Relaxed point defects in Pb5Ti3Zr2O15 (Cmm2)

Each is one defect in a periodic cell, named by the atoms that it adds and removes. Nearby atoms may have rearranged, and its site needn't be the most stable one. Unless it was free, the lattice is the bulk crystal's, which may come from another functional.

O in place of one Ti atom (O61Pb20Ti11Zr8, charge +5, atomic moments summing to 0.9 μB), loosely relaxed in r2SCAN:
100
Lattice="-5.6129 0 -8.6532 5.6129 0 -8.6532 -2.8065 -14.0302 0" pbc="T T T"
O -1.641 -4.151 -16.052
O -1.426 -9.602 -15.937
O -1.178 -6.988 -15.674
Zr -2.83 -11.21 -15.484
Zr 0.044 -2.757 -15.464
O -2.436 -4.527 -13.935
O 0.045 -8.497 -13.563
O -2.8 -11.126 -13.487
O 0.047 -2.807 -13.476
Pb -0.026 -5.689 -13.237
Pb 0.041 -0.006 -13.065
Pb 0.003 -11.228 -13.049
Pb -2.836 -8.474 -13.031
Pb -2.995 -2.624 -12.846
O -1.425 -6.959 -11.748
O 1.397 -7.025 -11.692
O -1.419 -4.337 -11.573
O -4.222 -12.74 -11.477
O -1.33 -12.65 -11.508
O -4.139 -6.964 -11.524
O -1.548 -1.478 -11.538
O 1.423 -1.369 -11.494
O -4.241 -9.75 -11.435
O -1.384 -9.681 -11.412
O 1.318 -9.734 -11.35
O 1.555 -4.294 -11.406
O -4.03 -4.246 -11.424
Ti 0.019 -14.027 -11.167
Ti 0.006 -8.326 -11.229
Zr 0.024 -2.917 -11.25
Zr -2.796 -11.219 -11.127
Ti -5.614 -8.387 -11.116
Ti -2.704 -5.676 -11.069
Ti -5.615 -13.997 -11.043
O -0.101 -7.861 -9.452
O 2.92 -6.303 -9.462
O 0.048 -13.991 -9.373
O -5.564 -8.245 -9.356
O -2.398 -5.784 -9.286
O -2.749 -0.071 -9.274
O -0.268 -2.642 -9.213
O 2.787 -11.381 -9.105
O -2.778 -11.337 -9.14
O -5.641 -2.872 -9.086
Pb 2.84 -2.604 -8.997
Pb -2.854 -13.966 -8.802
Pb -0.039 -11.419 -8.787
Pb -2.88 -8.432 -8.751
Pb -2.83 -2.668 -8.775
Pb -5.662 -11.189 -8.736
Pb -5.745 -5.797 -8.729
Pb -0.283 -5.922 -8.473
O 0.966 -4.204 -8.385
Pb 2.789 -7.886 -8.007
O 1.458 -9.534 -7.318
O 1.526 -1.51 -7.32
O -4.284 -9.857 -7.164
O -1.289 -9.897 -7.176
O 4.207 -1.315 -7.224
O -4.231 -12.753 -7.13
O -1.382 -12.801 -7.141
O -6.935 -12.597 -7.087
O 1.287 -12.623 -7.051
O -4.155 -7.09 -7.091
O 1.102 -6.937 -7.08
O -4.184 -4.32 -7.065
O -4.163 -1.337 -7.135
O -1.492 -7.155 -7.036
O -1.367 -4.46 -7.047
O -1.478 -1.461 -7.023
Zr -0.013 -2.82 -6.926
Zr -2.797 -11.305 -6.778
Ti 2.795 -0.109 -6.776
Ti -5.61 -14.017 -6.692
Ti -0.117 -8.51 -6.673
Ti -5.501 -8.441 -6.682
Ti -2.889 -5.642 -6.648
O 2.879 -4.652 -6.605
O 2.7 -0.393 -4.994
O 0.006 -8.583 -4.92
O -2.83 -5.653 -4.888
O 0.446 -2.884 -4.943
O -2.834 -0.001 -4.924
O -2.785 -11.228 -4.79
Pb -2.807 -14.019 -4.374
Pb -2.781 -8.46 -4.45
Pb 0.034 -5.693 -4.419
Pb -2.826 -2.841 -4.387
Pb -0.033 -11.183 -4.346
O -1.353 -7.077 -3.039
O -4.23 -12.693 -2.851
O -1.447 -1.455 -2.854
O -1.36 -12.711 -2.791
O -1.376 -4.406 -2.811
O -1.317 -9.802 -2.746
O 1.423 -1.404 -2.726
Ti -2.812 -5.807 -2.583
Zr -2.827 -11.183 -2.422
Zr -0.026 -2.917 -2.389
Pb -2.814 -13.955 -0.113

O in place of one Ti atom (O61Pb20Ti11Zr8, charge +3, atomic moments summing to 0.8 μB), loosely relaxed in r2SCAN:
100
Lattice="-5.6129 0 -8.6532 5.6129 0 -8.6532 -2.8065 -14.0302 0" pbc="T T T"
O -1.63 -4.224 -15.948
O -1.331 -9.768 -15.789
O -1.207 -7.098 -15.753
Zr -2.816 -11.209 -15.455
Zr 0.049 -2.768 -15.471
O -2.366 -4.573 -13.818
O -2.779 -11.203 -13.456
O 0.051 -8.461 -13.533
O 0.062 -2.812 -13.484
Pb 0.035 -5.617 -13.189
Pb -2.748 -13.999 -13.083
Pb -2.811 -8.435 -13.067
Pb 0.005 -11.229 -13.034
Pb -3.029 -2.587 -12.916
O -1.421 -6.938 -11.755
O 1.424 -7.003 -11.656
O -1.578 -1.435 -11.643
O -4.224 -12.729 -11.479
O -1.321 -12.638 -11.47
O -4.244 -9.758 -11.474
O -4.127 -6.961 -11.542
O -1.412 -4.312 -11.496
O 1.41 -1.324 -11.478
O -1.381 -9.667 -11.427
O 1.32 -9.722 -11.352
O -4.048 -4.243 -11.434
O 1.538 -4.231 -11.397
Ti 0.011 -8.303 -11.253
Ti -5.601 -8.381 -11.155
Zr -0.023 -2.843 -11.202
Ti -5.621 -13.985 -11.066
Ti 0.017 -14.027 -11.099
Zr -2.787 -11.203 -11.11
Ti -2.689 -5.654 -11.054
O -0.094 -7.847 -9.473
O 2.983 -5.984 -9.507
O -5.59 -8.291 -9.391
O 0.06 -13.985 -9.323
O -2.385 -5.78 -9.281
O -0.367 -2.489 -9.271
O -2.718 -0.098 -9.305
O -2.802 -11.267 -9.134
O 2.784 -11.342 -9.106
O -5.716 -2.937 -9.087
Pb 2.752 -2.893 -8.962
Pb -2.882 -14.024 -8.828
Pb -2.764 -2.668 -8.813
Pb 2.759 -13.959 -8.729
Pb -0.007 -11.373 -8.718
Pb -5.645 -11.169 -8.695
Pb -2.853 -8.44 -8.714
Pb -5.737 -5.82 -8.71
Pb -0.214 -5.927 -8.427
Pb 2.801 -7.975 -8.336
O 1.032 -4.32 -8.05
O 1.514 -1.525 -7.385
O -4.259 -9.83 -7.169
O -1.361 -9.824 -7.173
O 1.348 -9.746 -7.168
O 4.197 -1.366 -7.205
O -1.362 -12.763 -7.131
O -6.978 -12.685 -7.132
O -4.271 -12.711 -7.125
O 1.327 -12.705 -7.095
O -4.141 -7.114 -7.103
O 1.181 -7.093 -7.123
O -4.255 -4.381 -7.071
O -1.48 -4.367 -7.084
O -4.152 -1.371 -7.136
O -1.441 -7.103 -7.032
Zr -0.026 -2.839 -6.982
O -1.478 -1.413 -7.049
Ti 2.786 -0.133 -6.852
Zr -2.804 -11.294 -6.787
Ti -5.621 -14.02 -6.706
Ti -5.541 -8.453 -6.665
Ti -2.901 -5.639 -6.681
Ti -0.055 -8.54 -6.646
O 2.972 -4.818 -6.468
O 2.635 -0.387 -5.059
O 0.444 -2.865 -4.986
O -5.657 -14.024 -4.932
O 0.006 -8.555 -4.883
O -2.86 -5.645 -4.915
O -2.806 -11.231 -4.791
Pb -2.774 -8.42 -4.455
Pb -2.834 -14 -4.382
Pb -0.019 -11.176 -4.355
Pb 0.069 -5.669 -4.425
Pb -2.855 -2.778 -4.401
O -1.338 -7.043 -3.036
O -1.363 -4.346 -2.935
O -4.231 -12.686 -2.828
O -1.361 -12.695 -2.804
O -1.325 -9.789 -2.781
O -1.456 -1.438 -2.849
O 1.406 -1.39 -2.744
Ti -2.787 -5.719 -2.621
Zr -2.826 -11.172 -2.424
Zr -0.026 -2.893 -2.378

O in place of one Ti atom (O61Pb20Ti11Zr8, charge -1, atomic moments summing to 0.9 μB), loosely relaxed in r2SCAN:
100
Lattice="-5.6129 0 -8.6532 5.6129 0 -8.6532 -2.8065 -14.0302 0" pbc="T T T"
O -1.213 -7.207 -15.935
O -1.28 -9.857 -15.734
O -1.49 -4.471 -15.616
Zr -2.814 -11.202 -15.48
Zr 0.042 -2.789 -15.48
O -2.526 -4.72 -14.642
O -2.346 -5.778 -13.869
O 0.043 -8.345 -13.59
O -2.8 -11.282 -13.492
O -0.038 -2.774 -13.492
Pb -2.786 -14 -13.072
Pb 0.01 -11.244 -13.059
Pb -2.759 -8.399 -13.108
Pb 0.14 -5.732 -13.101
Pb -2.865 -2.543 -13.023
O -4.147 -6.99 -11.658
O -4.233 -9.749 -11.59
O -1.364 -9.748 -11.557
O -1.409 -7 -11.578
O -1.355 -12.669 -11.495
O -4.275 -12.647 -11.506
O 1.334 -9.775 -11.492
O 1.435 -7.033 -11.533
O -4.157 -4.3 -11.523
O -1.487 -4.279 -11.504
O 1.481 -4.259 -11.476
O 1.432 -1.357 -11.495
O -1.479 -1.325 -11.503
Zr -2.804 -11.205 -11.151
Ti -5.573 -8.38 -11.224
Ti -0.003 -8.382 -11.152
Zr -0.036 -2.851 -11.197
Ti -5.629 -13.987 -11.054
Ti -2.785 -5.639 -11.073
Ti 2.801 -0.012 -11.066
O -5.476 -8.321 -9.469
O -0.063 -8.418 -9.399
O 2.849 -5.736 -9.446
O -5.61 -13.977 -9.301
O -2.852 -5.682 -9.319
O 2.797 -0.002 -9.305
O -2.808 -11.215 -9.177
O -0.158 -2.686 -9.224
O 2.786 -11.315 -9.14
O -5.738 -2.959 -9.093
Pb -0.033 -0.045 -8.773
Pb 2.758 -13.961 -8.743
Pb -5.607 -11.19 -8.711
Pb -0.013 -11.157 -8.722
Pb -2.769 -8.347 -8.741
Pb -5.633 -5.848 -8.717
Pb -2.736 -2.876 -8.742
Pb 2.692 -2.913 -8.719
Pb 2.813 -8.097 -8.619
Pb 0.2 -5.693 -8.644
O 1.264 -4.127 -7.374
O 1.397 -12.768 -7.161
O -6.997 -12.705 -7.191
O -4.278 -12.652 -7.157
O -1.322 -12.631 -7.173
O -4.233 -9.78 -7.213
O -1.391 -9.747 -7.195
O 1.282 -7.153 -7.214
O -4.15 -7.066 -7.159
O -4.199 -1.368 -7.151
O -1.516 -1.34 -7.229
O 1.355 -1.306 -7.209
O 1.269 -9.856 -7.085
O -1.417 -7.005 -7.143
O -4.236 -4.348 -7.1
O -1.556 -4.22 -7.143
O 4.052 -1.491 -7.144
Ti -5.629 -14.012 -6.782
Zr -2.8 -11.222 -6.814
Ti -2.81 -5.665 -6.771
Zr -0.064 -2.788 -6.782
Ti 2.78 -0.024 -6.809
Ti -5.571 -8.436 -6.727
Ti -0.021 -8.395 -6.746
O -0.041 -8.378 -4.955
O -2.797 -5.706 -4.987
O -2.815 -0.012 -5.005
O 2.746 -0.05 -5.022
O -2.811 -11.223 -4.823
O -0.004 -2.737 -4.792
Pb 0.014 -5.687 -4.457
Pb -2.843 -14.027 -4.369
Pb -0.004 -11.227 -4.426
Pb -2.777 -8.378 -4.439
Pb -2.781 -2.755 -4.384
O -1.348 -6.995 -2.941
O -1.436 -4.289 -2.919
O -4.252 -12.682 -2.826
O -1.373 -12.661 -2.841
O -1.331 -9.76 -2.831
O -1.465 -1.392 -2.807
O 1.418 -1.354 -2.752
Zr -2.809 -11.177 -2.464
Ti -2.78 -5.657 -2.548
Zr -0.009 -2.879 -2.423

O in place of one Ti atom (O61Pb20Ti11Zr8, charge -3, atomic moments summing to 0.9 μB), loosely relaxed in r2SCAN:
100
Lattice="-5.6129 0 -8.6532 5.6129 0 -8.6532 -2.8065 -14.0302 0" pbc="T T T"
O -1.26 -7.16 -15.862
O -1.366 -4.172 -15.889
O -1.276 -9.831 -15.743
Zr -2.805 -11.2 -15.504
Zr 0.011 -2.809 -15.453
O 0.018 -8.319 -13.587
O -2.794 -11.306 -13.512
O 0.077 -2.793 -13.458
O -2.526 -5.896 -13.314
Pb -2.932 -2.862 -13.162
Pb -2.811 -14.019 -13.094
Pb 0.006 -11.285 -13.076
Pb -2.799 -8.355 -13.14
Pb 0.015 -5.724 -13.077
O -4.237 -9.75 -11.559
O -1.331 -9.784 -11.561
O -4.203 -7 -11.557
O -1.354 -12.68 -11.499
O -4.272 -12.639 -11.523
O 1.37 -9.761 -11.536
O -1.395 -7.044 -11.464
O 1.41 -7.018 -11.545
O -4.103 -4.271 -11.514
O 1.486 -4.255 -11.508
O 1.482 -1.367 -11.516
O -1.407 -1.304 -11.536
O -1.435 -4.285 -11.424
Zr -2.801 -11.199 -11.167
Ti -5.582 -8.4 -11.165
Zr -0.031 -2.821 -11.166
Ti -0.004 -8.411 -11.146
Ti -2.783 -5.652 -11.057
Ti -2.794 -0.013 -11.116
Ti 2.819 -0.013 -11.081
O 2.831 -5.698 -9.459
O -0.036 -8.472 -9.393
O -5.544 -8.437 -9.41
O -2.784 -0.036 -9.359
O 0.014 -14.009 -9.327
O -2.827 -5.694 -9.289
O -2.818 -11.192 -9.196
O 2.812 -11.213 -9.165
O -5.506 -2.757 -9.191
O -0.125 -2.627 -9.204
Pb 0.012 -0.075 -8.776
Pb 0.01 -11.172 -8.736
Pb -5.609 -11.133 -8.736
Pb -2.81 -8.306 -8.743
Pb 2.829 -3.156 -8.689
Pb -2.834 -2.821 -8.745
Pb 2.812 -8.099 -8.617
Pb -5.787 -5.672 -8.59
Pb 0.143 -5.69 -8.648
O 1.299 -4.128 -7.42
O 1.243 -7.153 -7.273
O -6.999 -12.697 -7.223
O 1.36 -12.661 -7.222
O -4.286 -12.63 -7.198
O -1.335 -12.629 -7.211
O -4.233 -9.753 -7.196
O -1.378 -9.755 -7.195
O -1.44 -7.026 -7.155
O -4.125 -1.36 -7.206
O -1.458 -1.304 -7.19
O 1.302 -9.815 -7.087
O -4.178 -7.037 -7.136
O -4.149 -4.288 -7.124
O -1.487 -4.265 -7.128
O 1.423 -1.305 -7.146
O 4.212 -1.309 -7.125
Zr -2.802 -11.219 -6.85
Ti -5.623 -14.005 -6.802
Ti -0.023 -8.4 -6.76
Ti -2.809 -5.649 -6.783
Zr -0.035 -2.792 -6.842
Ti 2.808 -0.003 -6.817
Ti -5.582 -8.395 -6.725
O 2.24 -5.205 -5.476
O -5.632 -13.991 -5.025
O -0.011 -13.951 -5.036
O -0.013 -8.314 -4.964
O -2.807 -5.693 -4.988
O -2.796 -11.253 -4.858
O 0.127 -2.801 -4.839
Pb -2.784 -14.022 -4.415
Pb 0.002 -11.294 -4.449
Pb -2.795 -8.387 -4.435
Pb -0.045 -5.731 -4.444
Pb -2.864 -2.771 -4.397
O -4.252 -12.659 -2.852
O -1.362 -12.67 -2.863
O -1.33 -9.767 -2.874
O -1.403 -7.034 -2.907
O -1.43 -4.287 -2.887
O -1.414 -1.353 -2.871
O 1.467 -1.36 -2.877
Ti -2.802 -5.659 -2.573
Zr -2.793 -11.185 -2.481
Zr 0.017 -2.843 -2.502
Pb -0.027 -0.028 -0.085

O in place of one Ti atom (O61Pb20Ti11Zr8, charge -5, atomic moments summing to 0.9 μB), relaxed in r2SCAN:
100
Lattice="-5.6129 0 -8.6532 5.6129 0 -8.6532 -2.8065 -14.0302 0" pbc="T T T"
O -1.356 -9.678 -15.851
O -1.39 -7.003 -15.878
O -1.456 -4.31 -15.779
Zr 0.003 -2.853 -15.456
Zr -2.775 -11.154 -15.427
O 0 -8.292 -13.685
O -2.819 -5.681 -13.701
O -0.083 -2.859 -13.452
O -2.869 -11.254 -13.433
Pb -0.388 -0.014 -13.278
Pb -2.82 -8.301 -13.064
Pb 0.054 -11.276 -13.024
Pb 0.034 -5.689 -13.034
Pb -2.679 -2.963 -12.957
O -1.277 -12.569 -11.481
O -4.249 -9.732 -11.459
O -1.347 -9.707 -11.535
O 1.357 -9.716 -11.487
O -4.188 -7.029 -11.526
O -1.419 -7.034 -11.54
O 1.397 -7.007 -11.513
O -4.157 -4.318 -11.474
O 1.469 -4.318 -11.463
O -1.425 -1.418 -11.47
O -1.398 -4.38 -11.419
O 1.426 -1.318 -11.381
Ti 0.039 -14.021 -11.281
O -4.125 -12.707 -11.308
Zr -2.772 -11.187 -11.151
Ti -2.875 -0.011 -11.176
Ti -5.616 -8.391 -11.129
Ti 0.01 -8.397 -11.099
Ti -2.808 -5.668 -11.078
Ti 2.822 -5.639 -11.069
Zr 0.09 -2.808 -11.128
O 0.161 -13.971 -9.464
O -5.636 -8.336 -9.362
O -0.018 -8.342 -9.34
O 2.823 -5.759 -9.304
O -2.82 -5.73 -9.318
O -2.681 -0.116 -9.316
O 2.913 -11.122 -9.16
O -5.567 -2.851 -9.175
O -0.161 -2.927 -9.159
Pb -3.121 -13.823 -9.099
O -2.763 -11.256 -9.126
Pb -5.734 -11.182 -8.762
Pb 2.777 -8.363 -8.761
Pb -5.661 -5.612 -8.751
Pb -0.013 -5.643 -8.768
Pb -2.771 -8.341 -8.725
Pb -2.784 -2.709 -8.721
Pb 2.756 -14.023 -8.616
Pb 0.033 -11.693 -8.591
Pb 2.763 -2.151 -8.546
O 0.903 -1.032 -7.627
O -4.149 -12.767 -7.15
O 1.592 -12.632 -7.187
O -4.336 -9.738 -7.208
O 1.445 -7.108 -7.202
O -4.186 -7.023 -7.207
O -1.372 -6.971 -7.215
O 1.313 -4.472 -7.193
O -4.152 -4.305 -7.181
O -1.474 -4.308 -7.195
O 4.348 -1.356 -7.19
O -6.838 -12.57 -7.125
O 1.305 -9.789 -7.076
O -1.477 -9.594 -7.101
O -4.193 -1.308 -7.098
O -1.629 -1.54 -6.953
O -1.241 -12.378 -6.855
Zr 0.051 -2.823 -6.863
Zr -2.831 -11.143 -6.807
Ti 0.003 -8.402 -6.777
Ti -5.611 -8.329 -6.8
Ti -2.778 -5.632 -6.807
Ti 2.779 -5.627 -6.839
Ti -2.774 -0.011 -6.67
O 1.907 -2.112 -6.106
Pb 0.878 -0.066 -5.385
O -0.009 -8.318 -5.004
O -2.764 -5.647 -5.026
O -5.625 -13.978 -4.905
O -2.823 -11.107 -4.803
O -0.274 -3.038 -4.826
O 0.142 -13.782 -4.556
Pb 0.018 -11.333 -4.495
Pb -2.618 -2.794 -4.508
Pb -2.765 -8.372 -4.398
Pb -0.03 -5.614 -4.436
O -4.258 -12.587 -2.856
O -1.408 -7.008 -2.869
O -1.377 -9.686 -2.845
O -1.432 -4.334 -2.763
O -1.516 -1.452 -2.847
O 1.487 -1.411 -2.83
O -1.237 -12.541 -2.646
Zr -2.796 -11.236 -2.506
Zr -0.011 -2.778 -2.498

O in place of one Pb atom (O61Pb19Ti12Zr8, charge +2), loosely relaxed in r2SCAN:
100
Lattice="-5.6129 0 -8.6532 5.6129 0 -8.6532 -2.8065 -14.0302 0" pbc="T T T"
O 0.009 -0.513 -16.544
O -1.379 -9.665 -15.818
O -1.382 -6.948 -15.835
O -1.581 -4.204 -15.715
Zr -2.807 -11.263 -15.513
Zr 0.004 -3.045 -15.495
O -0.019 -8.316 -13.645
O -2.83 -5.76 -13.622
O -2.809 -11.21 -13.486
O -0.007 -2.705 -13.518
Pb -0.022 -11.301 -13.064
Pb -0.008 -5.751 -13.069
Pb -2.882 -2.673 -13.077
Pb -2.807 -8.397 -13.018
Pb -0.009 -0.036 -13.026
O -4.255 -12.689 -11.504
O -1.355 -12.685 -11.507
O -4.255 -9.755 -11.492
O -1.355 -9.754 -11.491
O 1.353 -9.758 -11.477
O -4.21 -7.021 -11.527
O -1.412 -7.028 -11.538
O 1.4 -7.009 -11.521
O -4.184 -4.284 -11.519
O -1.468 -4.284 -11.524
O 1.468 -4.27 -11.524
O -1.45 -1.338 -11.48
O 1.448 -1.341 -11.469
Ti -5.631 -8.414 -11.152
Ti -2.807 -5.631 -11.178
Ti 2.796 -5.623 -11.16
Zr -0.005 -2.845 -11.213
Zr -2.806 -11.216 -11.142
Ti 0.018 -8.411 -11.121
Ti -5.631 -14.027 -10.974
Ti 0.013 -14.029 -10.979
O 0.003 -8.377 -9.354
O -5.598 -8.324 -9.366
O -2.823 -5.636 -9.386
O 2.818 -5.575 -9.375
O -5.499 -13.958 -9.227
O -0.111 -13.961 -9.228
O -2.812 -11.31 -9.156
O -0.031 -2.873 -9.197
O 2.81 -11.089 -9.12
O -5.618 -3.023 -9.08
Pb -5.618 -5.85 -8.874
Pb -2.807 -13.913 -8.837
Pb -2.668 -3.027 -8.793
Pb 2.698 -3.032 -8.81
Pb -5.669 -11.148 -8.734
Pb 0.049 -11.147 -8.739
Pb 2.782 -8.413 -8.738
Pb -2.788 -8.34 -8.739
Pb 0.011 -5.713 -8.747
O -4.47 -1.155 -7.299
O 4.493 -1.146 -7.29
O -4.286 -9.751 -7.15
O 1.373 -9.693 -7.155
O -1.401 -7.052 -7.205
O -4.194 -7.005 -7.203
O 1.389 -7.011 -7.177
O -1.417 -4.353 -7.195
O 1.417 -4.333 -7.191
O -1.629 -1.521 -7.177
O 1.593 -1.49 -7.181
O -4.161 -12.723 -7.123
O -1.437 -12.703 -7.127
O -6.814 -12.494 -7.066
O 1.224 -12.512 -7.08
O -1.326 -9.766 -7.147
O -4.05 -4.242 -7.063
Ti -5.558 -13.934 -6.872
Ti -0.055 -13.929 -6.901
Zr -2.81 -11.163 -6.772
Ti -5.635 -8.372 -6.762
Zr 0.005 -2.811 -6.835
Ti 0.018 -8.393 -6.735
Ti -2.769 -5.705 -6.735
Ti 2.774 -5.701 -6.737
O -2.816 -0.078 -5.102
O 2.84 -0.087 -5.121
O 0.004 -8.344 -4.965
O -2.753 -5.749 -4.975
O 0.008 -2.742 -4.854
O -2.799 -11.235 -4.796
Pb 0.013 -11.319 -4.416
Pb -2.804 -8.383 -4.385
Pb -0.018 -5.646 -4.354
Pb -2.733 -2.689 -4.418
Pb -0.014 -0.01 -4.356
O -1.436 -4.269 -2.866
O -4.278 -12.673 -2.821
O -1.335 -12.673 -2.817
O -1.357 -9.757 -2.812
O -1.387 -7.001 -2.85
O -1.464 -1.373 -2.784
O 1.467 -1.376 -2.775
Zr -2.809 -11.238 -2.446
Zr 0.002 -2.81 -2.369

O in place of one Pb atom (O61Pb19Ti12Zr8, charge +4), loosely relaxed in r2SCAN:
100
Lattice="-5.6129 0 -8.6532 5.6129 0 -8.6532 -2.8065 -14.0302 0" pbc="T T T"
O -1.489 -4.318 -15.854
O -1.274 -9.769 -15.668
O -1.354 -7.004 -15.73
Zr 0.004 -2.919 -15.543
Zr -2.825 -11.164 -15.433
O 0.595 -8.075 -13.828
O -2.874 -5.564 -13.56
O -2.893 -11.322 -13.461
O 0.083 -3.549 -13.543
Pb -2.81 -13.907 -13.071
Pb -0.079 -11.293 -13.087
Pb -2.781 -2.865 -13.093
Pb 0.483 -5.714 -13.049
O -0.919 -6.692 -11.806
O 1.295 -9.78 -11.603
O 1.793 -7.192 -11.627
O 1.51 -1.472 -11.553
O -1.375 -1.384 -11.581
O -4.236 -12.697 -11.527
O -1.4 -12.68 -11.522
O -1.289 -9.78 -11.543
O -4.656 -9.959 -11.421
O 1.356 -4.552 -11.368
O -4.263 -4.479 -11.435
O -1.612 -4.113 -11.378
Ti -0.047 -8.434 -11.252
Zr -2.898 -11.038 -11.242
O -4.056 -7.25 -11.192
Ti -2.636 -5.642 -11.189
Ti -2.752 -0.017 -11.163
Zr 0.038 -2.868 -11.131
Ti 2.778 -0.002 -11.144
Ti -5.78 -8.477 -10.991
O -2.953 -8.055 -10.813
O -0.039 -8.233 -9.497
O -0.008 -14.027 -9.376
O -2.568 -5.742 -9.406
O -2.761 -0.056 -9.385
O 2.866 -5.808 -9.277
O -2.838 -11.182 -9.239
O -5.798 -8.399 -9.216
O 0.003 -2.775 -9.165
O 2.749 -11.186 -9.101
O -5.665 -2.807 -9.139
Pb -5.678 -5.681 -8.899
Pb -5.62 -11.279 -8.785
Pb -0.009 -11.307 -8.805
Pb 0.056 -5.695 -8.814
Pb -2.745 -2.654 -8.815
Pb 0.019 -0.013 -8.788
Pb 2.705 -8.315 -8.675
Pb 2.83 -2.802 -8.698
Pb 5.597 -0.015 -8.654
Pb -2.738 -8.301 -8.629
O -4.15 -7.02 -7.562
O -1.406 -9.641 -7.481
O -4.196 -9.65 -7.423
O -4.163 -4.327 -7.379
O -1.433 -7.032 -7.336
O 1.356 -12.676 -7.174
O -4.283 -12.614 -7.151
O -1.343 -12.597 -7.169
O -1.448 -4.292 -7.154
O -1.443 -1.351 -7.174
O 1.451 -1.334 -7.164
O -7.005 -12.689 -7.145
O 1.475 -4.291 -7.136
O -4.16 -1.418 -7.109
O 4.173 -1.406 -7.072
Zr -2.832 -11.195 -6.983
O 1.214 -9.768 -7.031
Ti -5.634 -8.347 -6.959
O 1.325 -7.033 -7.045
Ti -2.821 -5.568 -7.034
Zr 0.029 -2.825 -6.842
Ti -2.823 -0.004 -6.752
Ti 0.01 -14.028 -6.745
Ti -0.062 -8.373 -6.742
Ti 2.802 -5.657 -6.665
O -3.105 -5.772 -5.206
O -0.019 -13.972 -4.98
O -2.781 -10.689 -4.985
O -0.699 -8.404 -5.026
O -2.785 -0.027 -4.987
O -0.001 -2.883 -4.836
Pb 0.019 -11.319 -4.5
Pb 0.071 -5.559 -4.492
Pb -2.675 -2.69 -4.474
Pb -2.882 -8.576 -4.357
Pb 0.027 -0.078 -4.387
O -4.282 -12.632 -2.91
O -1.371 -12.605 -2.852
O -1.543 -4.196 -2.851
O 1.483 -1.412 -2.873
O -1.388 -1.339 -2.898
O -1.112 -6.836 -2.771
O -1.707 -9.512 -2.686
Zr 0.031 -2.851 -2.474
Zr -2.855 -11.253 -2.401
Ti -2.639 -5.682 -2.379

O in place of one Pb atom (O61Pb19Ti12Zr8, charge -2), loosely relaxed in r2SCAN:
100
Lattice="-5.6129 0 -8.6532 5.6129 0 -8.6532 -2.8065 -14.0302 0" pbc="T T T"
O -1.394 -7.065 -15.863
O -1.333 -9.769 -15.819
O -1.448 -4.358 -15.691
O -1.154 -1.132 -15.653
Zr -2.796 -11.205 -15.481
Zr -0.082 -2.846 -15.527
O 0.014 -8.347 -13.668
O -2.818 -5.753 -13.647
O -2.8 -11.251 -13.5
O 0.067 -2.792 -13.511
Pb -2.81 -8.325 -13.093
Pb 0.01 -5.651 -13.083
Pb -0.035 -0.117 -13.137
Pb 0.014 -11.284 -13.036
Pb -2.842 -2.84 -13.034
O -4.254 -12.682 -11.521
O -1.333 -12.673 -11.481
O -4.261 -9.757 -11.514
O -1.339 -9.758 -11.519
O 1.355 -9.758 -11.516
O -4.204 -7.025 -11.537
O -1.404 -7.024 -11.542
O 1.414 -7.023 -11.55
O -4.163 -4.286 -11.509
O -1.437 -4.295 -11.493
O 1.454 -4.315 -11.496
O -1.426 -1.379 -11.522
O 1.454 -1.369 -11.481
Zr -2.801 -11.213 -11.188
Ti 0.006 -8.388 -11.152
Ti -2.814 -0.012 -11.156
Ti -5.609 -8.395 -11.15
Ti -2.804 -5.652 -11.127
Ti 2.817 -5.652 -11.097
Zr 0.044 -2.851 -11.096
Ti 2.781 -0.02 -10.995
O -5.553 -14.026 -9.381
O -5.62 -8.36 -9.381
O 0.004 -8.323 -9.386
O -2.812 -5.704 -9.363
O 2.807 -5.794 -9.338
O -0.034 -13.971 -9.236
O -2.825 -11.268 -9.194
O 2.852 -11.224 -9.179
O -5.565 -2.834 -9.135
O -0.022 -2.764 -9.133
Pb -3.017 -14.016 -8.896
Pb 2.825 -8.335 -8.764
Pb 0.004 -11.274 -8.738
Pb -5.616 -11.206 -8.73
Pb -2.799 -8.338 -8.746
Pb -5.656 -5.687 -8.714
Pb 0.06 -5.732 -8.736
Pb -2.831 -2.849 -8.719
O -6.952 -12.695 -7.186
O -4.21 -12.715 -7.201
O 1.383 -12.632 -7.223
O -4.279 -9.767 -7.198
O 1.309 -9.802 -7.151
O -1.409 -9.668 -7.192
O 1.441 -7.125 -7.235
O -4.197 -7.039 -7.209
O -1.37 -6.977 -7.219
O -4.167 -4.31 -7.17
O -1.491 -4.247 -7.156
O -4.109 -1.424 -7.208
O -1.498 -1.415 -7.248
O -1.2 -12.47 -7.109
O 1.296 -4.524 -7.022
O 2.05 -1.902 -7.039
Zr 0.065 -2.869 -6.901
O 0.985 -0.868 -6.886
Zr -2.781 -11.214 -6.835
Ti -5.607 -8.393 -6.782
Ti 0.008 -8.4 -6.793
Ti -2.798 -5.632 -6.798
Ti 2.792 -5.637 -6.775
Ti -2.799 -0.065 -6.797
Ti 2.854 -0.015 -6.813
O 0.073 -13.993 -5.031
O 0.004 -8.334 -5.023
O -2.803 -5.697 -5.03
O -2.764 -0.073 -5.025
O -0.016 -2.776 -4.884
O -2.832 -11.232 -4.848
Pb -0.005 -11.293 -4.455
Pb -2.799 -8.339 -4.433
Pb 0.006 -5.654 -4.445
Pb -2.834 -2.789 -4.417
Pb -0.083 -0.069 -4.404
O -1.341 -12.669 -2.87
O -1.347 -9.758 -2.873
O -1.41 -7.03 -2.889
O 1.448 -1.391 -2.866
O -4.277 -12.674 -2.805
O -1.445 -4.311 -2.842
O -1.45 -1.359 -2.808
Zr -2.802 -11.215 -2.508
Zr -0.045 -2.849 -2.436
Pb -0.002 -0.021 -0.058
